Relaxed point defects in TiNb2O7 (P1)

Each is one defect in a periodic cell, named by the atoms that it adds and removes. Nearby atoms may have rearranged, and its site needn't be the most stable one. Unless it was free, the lattice is the bulk crystal's, which may come from another functional.

One interstitial Ti atom (Nb24O84Ti13, charge +4), loosely relaxed in r2SCAN:
121
Lattice="-5.6989 10.2216 0.0163 0.0029 -6.044 10.3034 9.4928 10.2189 0.0206" pbc="T T T"
Nb -1.902 10.223 0.041
O 0.002 14.632 0.028
O 3.793 14.572 0.038
Ti -1.858 6.504 0.149
Ti 3.802 16.839 0.071
Nb 0.014 3.869 0.151
Nb -1.897 14.071 0.16
Nb 1.904 14.067 0.188
Nb 5.69 14.072 0.167
O 1.818 10.518 1.724
O -0.136 0.304 1.78
O 1.76 6.462 1.806
O 5.865 6.472 1.826
O -1.791 10.544 1.844
O -1.776 6.359 1.883
O 5.739 10.549 1.854
O 3.612 16.553 1.85
O 0.04 3.732 1.97
O 3.795 3.662 1.965
O 1.852 13.896 2.009
O 5.705 13.864 1.993
Nb 1.896 6.41 3.636
O -5.37 8.347 3.595
O -2.121 8.411 3.641
Nb 1.828 10.281 3.571
Nb -0.054 0.029 3.691
O -3.793 5.938 3.735
O 3.82 5.908 3.678
Nb 5.712 6.495 3.682
O 2.451 8.331 3.733
O 5.159 8.351 3.741
Nb 3.834 16.735 3.732
O 1.887 0.385 3.804
Nb -1.947 10.431 3.839
Nb 5.73 10.457 3.794
Ti 3.837 3.837 3.886
O 1.905 4.343 3.869
O -1.897 4.367 3.923
Nb -1.926 6.621 3.878
Ti 5.721 14.095 3.895
O 3.797 14.504 3.885
Nb -0.066 3.769 4.015
O 5.716 4.402 3.958
O 7.583 6.131 4.003
O 0.029 6.164 4.008
O 0.071 9.939 3.986
O 7.534 9.88 4.028
O -0.32 1.959 4.095
O 4.132 2.052 4.099
O 3.798 10.381 4.063
Nb 1.916 13.98 4.058
O 1.777 12.139 4.191
O 5.923 12.26 4.166
Ti 3.813 8.482 5.211
O 0.097 -0.155 5.819
O 3.723 4.047 5.809
O -3.855 4.063 5.801
O -1.986 6.634 5.83
O 2.393 7.004 5.787
O 5.166 7.04 5.827
O 3.849 16.89 5.773
O 0.128 4.017 5.896
O -1.956 10.019 5.858
O 1.934 14.282 5.931
O 2.449 9.698 6.037
O 5.297 9.756 5.961
Nb -0.043 -3.691 7.551
Nb 3.808 -0.049 7.634
Nb 0.013 0.138 7.591
Nb 3.8 3.8 7.605
Nb -3.815 3.861 7.597
O 0.029 6.069 7.586
O 7.501 6.086 7.606
Ti -1.914 6.471 7.607
Nb 1.908 6.534 7.587
Ti 5.632 6.54 7.569
O 1.901 12.266 7.634
O -0.022 2.055 7.747
Ti -0.009 3.86 7.678
Ti 7.582 3.887 7.698
Nb 5.704 10.235 7.736
Nb 1.955 10.374 7.722
O 5.69 12.203 7.684
O 3.812 1.958 7.763
O 3.809 5.994 7.84
O -3.802 6.051 7.755
O -1.895 4.332 7.974
O 1.889 4.319 8.04
O 5.699 4.298 8
O 3.764 14.572 8.036
O -1.908 0.107 8.088
O 0.002 -1.901 8.157
O 1.916 0.154 8.213
O -1.888 8.254 8.184
O 1.896 8.283 8.243
O 5.645 8.256 8.226
O 0.017 10.348 8.17
O 3.818 10.413 8.349
O 0.004 4.193 9.742
O -0.037 -3.956 9.84
O -3.818 4.205 9.834
O 3.792 4.164 9.839
O 7.597 4.182 9.757
O 5.711 6.244 9.83
O -1.864 6.251 9.816
O 1.883 6.25 9.845
O 1.897 10.273 9.941
O 0.008 0.033 9.978
O 3.808 0.028 10.032
O 5.712 10.241 10.04
Ti 1.89 0.551 10.246
O -1.903 2.283 10.224
O 1.895 2.321 10.163
O 5.71 2.286 10.175
Ti 1.867 4.184 10.209
Ti -0.014 -6.001 10.302
O -1.897 -1.659 10.283
O 1.917 -1.665 10.284
Ti 5.695 0.492 10.293
Nb 5.696 4.216 10.312
O 3.806 12.565 10.263

One interstitial Nb atom (Nb25O84Ti12, charge +5), loosely relaxed in r2SCAN:
121
Lattice="-5.6989 10.2216 0.0163 0.0029 -6.044 10.3034 9.4928 10.2189 0.0206" pbc="T T T"
Ti -0.02 0.048 0
Nb -1.908 10.223 0.034
O 3.79 14.581 0.051
Ti 3.802 16.847 0.087
Nb 0.011 3.866 0.157
Ti -1.849 6.509 0.157
Nb -1.901 14.07 0.156
Nb 1.901 14.077 0.195
Nb 5.688 14.081 0.18
O 1.815 10.549 1.7
O -0.138 0.311 1.781
O 1.761 6.425 1.785
O 5.886 6.431 1.794
O -1.797 10.547 1.838
O 5.73 10.59 1.843
O -1.758 6.368 1.89
O 3.596 16.556 1.86
O 0.047 3.722 1.976
O 3.797 3.69 1.965
O 1.845 13.89 2.013
O 5.706 13.852 2.001
Nb 1.819 10.298 3.534
Nb 1.88 6.366 3.601
Nb 5.749 6.45 3.625
O -5.349 8.355 3.593
O -2.131 8.42 3.645
Nb -0.043 0.034 3.686
O -3.787 5.937 3.725
O 3.827 5.952 3.73
O 2.421 8.317 3.715
O 5.208 8.333 3.724
Nb 3.852 16.748 3.739
O 1.885 0.412 3.799
Nb -1.951 10.433 3.826
Nb 5.757 10.475 3.764
Ti 3.852 3.83 3.887
O 1.911 4.336 3.853
O -1.893 4.37 3.929
O 5.724 4.395 3.935
Nb -1.924 6.63 3.881
Ti 5.73 14.096 3.901
O 3.806 14.501 3.889
Nb -0.073 3.756 4.018
O 7.601 6.118 4.007
O 0.027 6.169 4.014
O 7.532 9.876 4.006
O 0.075 9.951 3.958
O -0.348 1.953 4.111
O 3.807 10.316 4.059
O -1.556 12.278 4.11
Nb 1.942 13.975 4.061
O 1.819 12.129 4.192
O 5.924 12.261 4.184
Nb 3.821 8.428 5.234
O 0.086 -0.169 5.81
O 3.724 4.046 5.805
O -3.857 4.074 5.801
O -1.989 6.635 5.83
O 2.389 7.014 5.811
O -1.951 10.021 5.844
O 3.844 16.895 5.774
O 0.155 4.021 5.891
O 5.179 7.042 5.862
O 1.905 14.28 5.93
O 5.299 9.762 5.982
O 2.46 9.712 6.066
Nb -0.04 -3.686 7.553
Nb 3.799 -0.05 7.618
Nb 0.006 0.131 7.58
Nb 3.796 3.797 7.598
Nb -3.819 3.867 7.596
O 0.025 6.068 7.588
O 7.497 6.08 7.617
Ti -1.92 6.475 7.607
Nb 1.892 6.527 7.637
Ti 5.64 6.528 7.643
O 1.9 12.276 7.648
O -0.031 2.048 7.735
Ti -0.019 3.851 7.669
Ti 7.583 3.903 7.699
O 5.69 12.207 7.683
O 3.81 1.955 7.762
O 3.803 5.985 7.839
O -3.806 6.058 7.757
Nb 5.71 10.252 7.769
Nb 1.954 10.397 7.756
O -1.899 4.334 7.966
O 1.884 4.308 8.049
O 5.695 4.294 8.017
O 3.76 14.577 8.033
O -1.907 0.107 8.099
O -0.006 -1.899 8.159
O 1.911 0.153 8.198
O -1.885 8.258 8.179
O 1.892 8.289 8.248
O 5.643 8.261 8.242
O 0.011 10.359 8.179
O 3.819 10.423 8.366
O -0.002 4.189 9.73
O -0.044 -3.955 9.839
O -3.823 4.208 9.828
O 3.787 4.159 9.834
O 7.592 4.181 9.76
O -1.864 6.251 9.814
O 1.88 6.258 9.833
O 5.702 6.253 9.815
O 1.893 10.281 9.936
O 0.008 0.031 9.974
O 3.799 0.026 10.024
O 5.714 10.248 10.049
Ti 1.881 0.542 10.22
O -1.907 2.284 10.221
O 1.887 2.314 10.173
O 5.7 2.283 10.202
Ti 1.858 4.17 10.187
O -1.9 -1.655 10.296
O 1.912 -1.672 10.268
Ti 5.675 0.487 10.25
Nb 5.688 4.21 10.301
O 0.004 8.586 10.319
O 3.805 12.571 10.273

O in place of one Ti atom (Nb24O85Ti11, charge -2), loosely relaxed in r2SCAN:
120
Lattice="-5.6989 10.2216 0.0163 0.0029 -6.044 10.3034 9.4928 10.2189 0.0206" pbc="T T T"
Ti 3.782 16.831 0.043
Nb 0.023 3.897 0.15
Ti -1.89 6.515 0.127
Ti 5.723 6.533 0.134
Nb -1.875 10.247 0.062
Nb -1.896 14.109 0.17
Nb 1.908 14.09 0.151
Nb 5.68 14.135 0.175
O 0.183 0.323 1.756
O 1.886 6.315 1.78
O 1.881 10.549 1.763
O 5.478 10.596 1.819
O 3.727 16.592 1.842
O -1.879 6.322 1.863
O 5.75 6.398 1.874
O -1.884 10.608 1.87
O 3.806 3.727 1.969
O 0.017 3.758 1.967
O 1.917 13.898 1.968
O 5.668 13.991 1.996
Nb -0.064 0.088 3.614
O 2.162 8.341 3.563
O -2.081 8.397 3.614
O 0.204 -1.872 3.674
Nb 1.935 6.511 3.668
O 5.548 8.397 3.693
Nb 1.818 10.278 3.665
O -3.793 5.981 3.811
O 3.815 5.977 3.807
O 0.013 6.085 3.817
O 7.574 10.13 3.76
Nb 5.595 10.437 3.756
Nb 3.829 16.737 3.754
Ti 3.845 3.871 3.934
O 1.926 4.303 3.888
O -1.896 4.358 3.928
O 5.7 4.361 3.906
O 7.603 6.029 3.9
Nb -1.912 6.602 3.873
Nb 5.686 6.589 3.911
O -0.013 10.021 3.9
Nb -1.963 10.434 3.873
O 3.799 14.516 3.939
O 1.888 0.26 4.019
Nb 0.002 3.836 4.047
O 1.69 12.211 4.044
Nb 1.9 14.037 4.015
Ti 5.746 14.081 3.952
O -0.144 2.008 4.107
O 4.018 2.075 4.107
O 3.749 10.491 4.054
O 5.894 12.297 4.098
O 1.873 6.688 5.731
O -0.072 -0.156 5.848
O -3.842 4.06 5.832
O 3.804 4.072 5.832
O 5.693 6.587 5.849
O -1.873 6.652 5.819
O 3.785 16.77 5.806
O 0.055 4.085 5.932
O -1.864 10.039 5.908
O 1.835 10.013 5.866
O 5.735 10.07 5.876
O 1.931 13.971 6.017
O 1.198 12.875 6.598
Nb -0.078 -3.776 7.604
Nb -0.013 0.091 7.616
Ti -1.904 6.492 7.627
Nb 1.86 6.505 7.55
Nb 1.907 10.329 7.622
O 2.07 12.324 7.57
Nb 3.83 0.019 7.688
Nb -3.837 3.864 7.654
Ti -0.006 3.853 7.735
Nb 3.861 3.879 7.661
O -3.728 6.089 7.748
O 3.764 6.092 7.734
Ti 5.711 6.456 7.663
Nb 5.708 10.212 7.666
O 3.822 2.016 7.792
O -0.004 2.056 7.764
O -0.025 6.047 7.763
O 7.551 6.367 7.843
O 5.694 12.226 7.829
O -1.882 4.316 8.028
O 1.888 4.34 8.017
O 5.656 4.456 8.134
O 0.08 -1.905 8.166
O -1.9 0.137 8.206
O 1.916 0.183 8.209
O -1.862 8.286 8.183
O 1.894 8.309 8.183
O 5.607 8.299 8.19
O 0.026 10.431 8.213
O 3.786 10.423 8.242
O 3.843 14.64 8.156
O -3.748 4.189 9.846
O 0.02 4.188 9.789
O 3.736 4.178 9.825
O 0.061 -3.928 9.886
O -1.861 6.277 9.861
O 1.879 6.267 9.863
O 5.627 6.315 9.887
O 0.008 0.042 10.024
O 3.817 0.04 10.029
O 1.903 10.28 10.027
O 5.69 10.27 10.071
O 1.927 -1.673 10.249
O 1.879 2.323 10.237
O 5.739 2.315 10.211
O 7.64 4.367 10.21
O 3.781 12.569 10.232
O -1.896 -1.674 10.256
Ti 1.897 0.555 10.288
O -1.862 2.293 10.309
Ti 1.922 4.207 10.281
Nb 5.779 4.212 10.274
O 0.014 8.583 10.3
O 3.781 8.578 10.285
Ti 3.792 14.432 10.267

O in place of one Ti atom (Nb24O85Ti11, charge -4), loosely relaxed in r2SCAN:
120
Lattice="-5.6989 10.2216 0.0163 0.0029 -6.044 10.3034 9.4928 10.2189 0.0206" pbc="T T T"
Nb 0.016 3.831 0.107
Ti -1.89 6.467 0.124
Ti 5.705 6.491 0.1
Nb -1.869 10.203 0.056
Ti 1.917 10.238 0.099
Nb 1.902 14.061 0.124
Nb 5.681 14.073 0.123
Nb -1.913 14.073 0.168
O 0.158 0.313 1.744
O 1.86 6.237 1.791
O 5.706 6.329 1.844
O 1.894 10.538 1.847
O 5.567 10.577 1.829
O 3.768 16.562 1.812
O 0.025 3.7 1.934
O -1.875 6.329 1.861
O -1.884 10.575 1.868
O 3.783 3.692 1.967
O 1.88 13.979 1.98
O 5.704 13.95 1.955
O 2.167 8.321 3.491
Nb -0.032 0.065 3.611
O -5.428 8.338 3.596
O -2.083 8.384 3.624
O 5.526 8.388 3.593
Nb 1.935 6.502 3.676
Nb 3.835 16.729 3.731
O -3.779 5.959 3.797
O 3.807 5.956 3.808
O 0.011 6.062 3.82
O 7.605 6.121 3.803
O 7.605 10.038 3.822
Nb 5.658 10.432 3.781
O 3.835 14.505 3.835
Ti 3.851 3.869 3.94
O 1.921 4.28 3.892
O -1.891 4.352 3.898
O 5.692 4.352 3.879
Nb -1.91 6.586 3.883
Nb 5.684 6.596 3.858
O -0.015 10.017 3.902
Nb 1.853 10.237 3.85
Nb -1.94 10.422 3.872
Ti 5.729 14.083 3.91
O 1.892 0.263 4.021
Nb -0.005 3.815 4.037
O 3.8 10.494 4.016
Nb 1.898 14.026 4.007
O -0.176 1.983 4.086
O 4.028 2.061 4.095
O 5.944 12.287 4.075
O 1.731 12.198 4.172
O 1.873 6.696 5.718
O -0.038 -0.208 5.841
O -3.846 4.019 5.803
O 3.805 4.026 5.833
O -1.884 6.62 5.816
O 5.675 6.66 5.808
O 1.887 9.902 5.841
O 1.961 14.479 5.828
O 3.823 16.847 5.773
O 0.035 4.032 5.92
O -1.864 10.027 5.907
O 5.719 10.012 5.863
O 7.587 5.166 6.837
O 1.811 12.232 7.466
Nb -0.22 -3.915 7.552
Nb -0.012 -0.02 7.625
Nb -3.813 3.814 7.634
Ti 5.857 6.331 7.587
Ti -1.941 6.446 7.635
Nb 1.878 6.492 7.555
Nb 1.887 10.509 7.622
Nb 3.817 -0.017 7.698
Ti 0.016 3.795 7.746
Nb 3.831 3.857 7.679
O -3.771 6.042 7.722
O 3.793 6.048 7.719
Nb 5.683 10.123 7.671
O -0.005 2.016 7.771
O 3.809 1.988 7.801
O -0.029 6.031 7.754
O 5.732 12.189 7.802
O -1.875 4.285 8.032
O 1.882 4.314 8.009
O 0.137 -1.955 8.131
O 5.642 4.377 8.136
O -1.903 0.075 8.186
O 1.909 0.177 8.231
O 7.546 6.803 8.246
O -1.922 8.239 8.182
O 1.889 8.24 8.235
O 5.529 8.249 8.171
O 3.806 10.417 8.246
O 3.86 14.546 8.152
O -0.03 10.324 8.256
O -3.741 4.14 9.848
O 0.027 4.16 9.808
O 0.09 -3.997 9.86
O 3.724 4.129 9.865
O -1.879 6.239 9.863
O 1.888 6.216 9.924
O 5.574 6.242 9.907
O 0 -0.002 10.02
O 3.793 0.001 10.041
O 5.695 10.233 10.049
O 1.896 10.271 9.993
O 1.914 -1.72 10.248
O 5.722 2.269 10.24
O 7.637 4.318 10.171
O 3.785 12.536 10.241
O -1.896 -1.685 10.29
Ti 1.876 0.529 10.306
O -1.856 2.256 10.295
O 1.86 2.29 10.315
Nb 5.772 4.174 10.286
O -0.001 8.526 10.298
O 3.779 8.543 10.305
Ti 3.793 10.75 10.318
Ti 3.797 14.394 10.254

O in place of one Ti atom (Nb24O85Ti11, charge -1, atomic moments summing to 0.9 μB), loosely relaxed in r2SCAN:
120
Lattice="-5.6989 10.2216 0.0163 0.0029 -6.044 10.3034 9.4928 10.2189 0.0206" pbc="T T T"
Ti -1.897 6.515 0.128
Ti 5.716 6.544 0.147
Nb -1.877 10.245 0.062
Nb 1.903 14.089 0.111
Ti 3.78 16.84 0.052
Nb 0.022 3.899 0.156
Nb -1.896 14.11 0.171
Nb 5.679 14.134 0.175
O 0.181 0.328 1.762
O 1.898 6.323 1.77
O 1.874 10.579 1.76
O 5.47 10.595 1.823
O 3.711 16.59 1.843
O -1.889 6.317 1.863
O 5.756 6.381 1.882
O -1.888 10.603 1.87
O 3.838 3.741 1.97
O 0.022 3.761 1.973
O 1.892 13.885 1.958
O 5.653 13.987 1.992
Nb -0.072 0.081 3.618
Nb 1.934 6.495 3.646
O 2.135 8.343 3.572
O -2.053 8.395 3.618
Nb 1.825 10.265 3.646
O 0.196 -1.879 3.674
O 5.543 8.394 3.698
O -3.797 5.976 3.806
O 3.818 5.971 3.8
O 0.015 6.078 3.813
O 7.565 10.127 3.763
Nb 5.594 10.438 3.763
Nb 3.826 16.733 3.763
Ti 3.826 3.865 3.94
O 1.925 4.307 3.883
O -1.899 4.352 3.929
O 7.6 6.014 3.904
Nb -1.912 6.595 3.873
Nb 5.687 6.592 3.922
O -0.006 10.074 3.922
Nb -1.974 10.426 3.866
Nb 1.886 14.027 3.903
O 3.789 14.5 3.942
O 1.881 0.246 4.025
O 5.712 4.341 3.962
Ti 5.738 14.078 3.955
O -0.149 2 4.113
O 3.99 2.075 4.107
Nb -0.011 3.826 4.05
O 3.742 10.49 4.055
O 1.725 12.221 4.118
O 5.893 12.295 4.097
O 1.879 6.679 5.723
O -0.087 -0.166 5.847
O -3.848 4.056 5.834
O 3.794 4.07 5.836
O -1.877 6.642 5.819
O 3.784 16.762 5.809
O 0.064 4.083 5.934
O 5.684 6.587 5.856
O -1.881 10.031 5.908
O 1.85 10.036 5.882
O 5.729 10.07 5.877
O 2.036 14.076 6.079
O 1.395 12.987 6.612
Nb 1.854 6.445 7.523
Nb -0.081 -3.776 7.608
Nb -0.026 0.079 7.613
Ti -1.912 6.491 7.626
O 2.161 12.409 7.555
Nb 3.817 0.014 7.682
Ti -0.02 3.837 7.735
Nb -3.84 3.862 7.656
Nb 3.862 3.871 7.665
O 3.761 6.085 7.74
Ti 5.709 6.459 7.668
Nb 1.894 10.214 7.65
Nb 5.703 10.216 7.665
O -0.01 2.045 7.768
O 3.827 2.011 7.79
O -0.028 6.045 7.759
O -3.73 6.093 7.752
O 7.545 6.362 7.84
O 5.681 12.224 7.838
O -1.886 4.315 8.028
O 1.882 4.334 8.012
O 5.667 4.428 8.115
O 0.078 -1.906 8.171
O -1.911 0.131 8.207
O 1.914 0.181 8.203
O -1.838 8.292 8.181
O 1.878 8.289 8.173
O 5.585 8.301 8.189
O 3.758 10.447 8.226
O 0.048 10.487 8.187
O 3.845 14.646 8.165
O 0.021 4.186 9.785
O 3.732 4.181 9.819
O 1.875 6.272 9.85
O 0.06 -3.924 9.891
O -3.748 4.189 9.851
O -1.858 6.28 9.863
O 5.618 6.312 9.875
O 0.007 0.041 10.025
O 3.821 0.044 10.019
O 1.897 10.276 10.012
O 5.677 10.264 10.07
Ti 0 -6.001 10.24
O 1.88 2.325 10.239
O 5.739 2.319 10.214
O 7.637 4.37 10.202
O 3.771 12.573 10.23
O -1.901 -1.679 10.258
O 1.932 -1.673 10.251
Ti 1.895 0.555 10.271
O -1.863 2.291 10.307
Ti 1.918 4.199 10.278
Nb 5.779 4.221 10.284
O 0.021 8.594 10.278
O 3.765 8.574 10.278

O in place of one Ti atom (Nb24O85Ti11, charge -3, atomic moments summing to 0.9 μB), loosely relaxed in r2SCAN:
120
Lattice="-5.6989 10.2216 0.0163 0.0029 -6.044 10.3034 9.4928 10.2189 0.0206" pbc="T T T"
Ti -1.895 6.503 0.129
Ti 5.699 6.506 0.137
Nb -1.879 10.236 0.072
Ti 1.911 10.247 0.06
Nb 1.903 14.089 0.11
Nb 0.012 3.878 0.153
Nb -1.912 14.09 0.194
Nb 5.684 14.113 0.159
O 0.148 0.311 1.755
O 1.87 6.31 1.803
O 1.869 10.477 1.81
O 5.54 10.579 1.812
O 3.768 16.606 1.818
O -1.872 6.317 1.864
O 5.715 6.366 1.881
O -1.889 10.6 1.881
O -0.004 3.748 1.972
O 3.804 3.704 1.996
O 1.911 13.992 1.961
O 5.723 13.962 1.977
Nb -0.08 0.076 3.621
O 2.254 8.338 3.584
O -2.189 8.382 3.61
O 0.238 -1.874 3.662
Nb 1.954 6.521 3.688
O 5.504 8.398 3.702
Nb 3.836 16.726 3.727
O 3.828 5.947 3.832
O -3.784 5.968 3.833
O 7.611 6.047 3.83
O 0.022 6.1 3.824
O 7.57 10.088 3.794
Nb 1.758 10.241 3.812
Nb 5.568 10.447 3.76
O 3.831 14.521 3.795
O 1.933 4.291 3.894
O -1.886 4.373 3.929
Nb -1.911 6.607 3.88
Nb 5.696 6.584 3.905
O -0.058 9.839 3.883
Nb -1.971 10.418 3.887
O 1.419 12.191 3.913
Ti 5.762 14.079 3.935
O 1.885 0.303 4.019
Ti 3.879 3.851 3.963
O 5.722 4.356 3.979
O 3.732 10.631 3.968
Nb 1.925 13.967 3.956
O -0.164 2.007 4.105
O 4.087 2.044 4.12
Nb 0.015 3.833 4.055
O 5.949 12.293 4.1
O 1.855 6.698 5.74
O -3.868 4.048 5.82
O 3.761 4.038 5.848
O 5.725 6.578 5.849
O -1.857 6.659 5.825
O 1.852 10.141 5.83
O 2.786 13.393 5.802
O 3.762 16.766 5.795
O -0.057 -0.164 5.856
O 0.039 4.079 5.94
O -1.871 10.023 5.914
O 5.67 10.064 5.868
O 1.988 14.447 6.025
Nb -0.089 -3.788 7.598
Nb -0.022 0.087 7.629
Nb -3.836 3.858 7.649
Ti -1.909 6.481 7.634
Nb 1.854 6.522 7.567
Nb 3.816 -0.009 7.704
Ti 0.006 3.854 7.75
Nb 3.836 3.858 7.685
O -3.736 6.075 7.732
O 3.763 6.084 7.732
Ti 5.7 6.438 7.66
Nb 5.679 10.201 7.666
Nb 1.866 10.539 7.67
O 3.813 1.993 7.801
O -0.005 2.054 7.769
O -0.034 6.042 7.784
O 5.714 12.222 7.814
O 1.754 12.265 7.784
O 7.549 6.365 7.869
O -1.885 4.309 8.036
O 1.879 4.336 8.019
O 5.651 4.419 8.099
O 0.082 -1.921 8.166
O -1.909 0.124 8.193
O 1.899 0.169 8.233
O -1.922 8.254 8.207
O 1.873 8.282 8.222
O 5.618 8.276 8.186
O 3.807 10.404 8.247
O 3.842 14.625 8.153
O -0.044 10.302 8.274
O -3.752 4.181 9.849
O 0.015 4.179 9.813
O 3.735 4.17 9.84
O 0.055 -3.945 9.892
O 1.883 6.244 9.906
O -1.878 6.26 9.881
O 5.623 6.29 9.878
O -0.003 0.03 10.03
O 1.894 10.277 10.032
O 3.791 0.013 10.059
O 5.694 10.253 10.064
O -1.897 -1.686 10.239
O 1.874 2.304 10.245
O 5.702 2.285 10.246
O 7.636 4.33 10.175
O 3.794 12.56 10.224
O 1.912 -1.695 10.282
Ti 1.881 0.548 10.307
O -1.873 2.281 10.313
Nb 5.776 4.183 10.261
O -0.002 8.549 10.327
O 3.786 8.56 10.294
Ti 3.788 10.779 10.321
Ti 3.787 14.419 10.261

O in place of one Nb atom (Nb23O85Ti12, charge +1), loosely relaxed in r2SCAN:
120
Lattice="-5.6989 10.2216 0.0163 0.0029 -6.044 10.3034 9.4928 10.2189 0.0206" pbc="T T T"
O -1.906 4.341 0.027
Nb -1.949 10.206 0.047
Ti 1.848 10.233 0.026
Ti -1.895 6.48 0.127
Ti 5.673 6.508 0.104
Nb 5.682 10.222 0.069
Ti 3.763 16.758 0.103
O 3.765 18.607 0.129
Nb 0.008 3.835 0.173
Nb -1.92 14.074 0.162
Nb 1.878 14.072 0.164
Nb 5.67 14.056 0.159
O -0.199 0.859 1.596
O 1.9 6.341 1.81
O 1.752 10.506 1.812
O 3.753 16.45 1.823
O -1.824 6.374 1.891
O 5.683 6.443 1.865
O -2.098 10.506 1.87
O 5.829 10.473 1.888
O 0.079 3.561 1.994
O 3.818 3.721 1.966
O 5.675 13.841 1.971
O 1.864 13.921 1.973
O -0.448 0.414 2.946
O -5.312 8.356 3.52
O 1.605 0.956 3.722
O -0.9 1.36 3.665
Nb 2.001 6.492 3.696
O -2.196 8.397 3.738
O 1.971 8.358 3.671
O 6.1 8.465 3.732
Nb 1.657 10.284 3.731
O -3.732 5.876 3.812
O 3.88 6.075 3.825
Nb 5.837 6.601 3.849
O 3.739 10.377 3.832
O 1.983 16.231 3.846
Nb 3.937 16.877 3.751
Ti 3.945 3.884 3.901
O -1.829 4.237 3.868
O 1.999 4.353 3.886
O 5.742 4.409 3.914
O 0.042 5.91 3.856
Nb -1.905 6.568 3.859
O -0.201 10.126 3.898
Nb 5.522 10.345 3.885
Nb -2.103 10.444 3.851
Ti 5.819 13.974 3.887
O 3.882 14.279 3.9
Nb 0.103 3.815 4
Nb 2.012 14.029 4.03
O 4.003 2.063 4.072
O 1.725 12.187 4.12
O 6.037 12.153 4.077
O 0.996 1.861 4.484
O -3.818 3.918 5.797
O 3.78 4.008 5.829
O -1.863 6.558 5.823
O 1.883 6.626 5.761
O 5.682 6.637 5.821
O 3.786 16.871 5.789
O -0.177 -0.216 5.918
O -0.019 3.835 5.876
O -2.203 10.118 5.857
O 1.861 10.085 5.852
O 5.734 10.061 5.89
O 1.936 14.267 5.938
Nb -0.031 -3.711 7.576
Nb -0.064 0.095 7.618
Nb -3.81 3.803 7.604
Nb 3.774 3.813 7.632
Ti -1.9 6.442 7.611
Nb 1.859 6.501 7.579
Ti 5.68 6.455 7.595
Nb 1.859 10.364 7.645
Nb 3.735 -0.035 7.66
Ti -0.017 3.819 7.733
Ti 7.555 3.873 7.697
O -3.801 6.001 7.702
O -0.037 5.987 7.716
O 3.787 6.03 7.745
O 7.562 6.022 7.744
Nb 5.68 10.182 7.717
O 3.785 1.973 7.812
O -0.029 2.061 7.833
O 1.878 12.279 7.795
O 5.661 12.188 7.865
O -1.909 4.282 8.026
O 1.866 4.304 8.035
O 5.678 4.309 8.015
O -1.911 8.235 8.141
O 3.764 14.504 8.092
O -0.017 -1.922 8.19
O 1.879 0.145 8.241
O 5.689 8.234 8.178
O 1.867 8.303 8.163
O -0.043 10.344 8.158
O 3.779 10.358 8.226
O -1.951 0.135 8.268
O 0.004 -3.955 9.796
O -3.837 4.171 9.819
O -0.026 4.173 9.823
O 7.575 4.163 9.785
O -1.908 6.238 9.845
O 5.686 6.225 9.843
O 3.762 4.201 9.882
O 1.852 6.241 9.865
O 3.777 -0.004 10
O 1.873 10.246 10.025
O -0.01 -0.011 10.098
O 5.674 10.197 10.071
O 1.882 2.323 10.235
O 5.659 2.279 10.194
O 1.896 -1.71 10.265
Ti 1.865 0.541 10.312
O -1.923 2.266 10.266
O 3.777 8.496 10.252
O -0.02 8.563 10.281
Ti 3.746 14.359 10.258
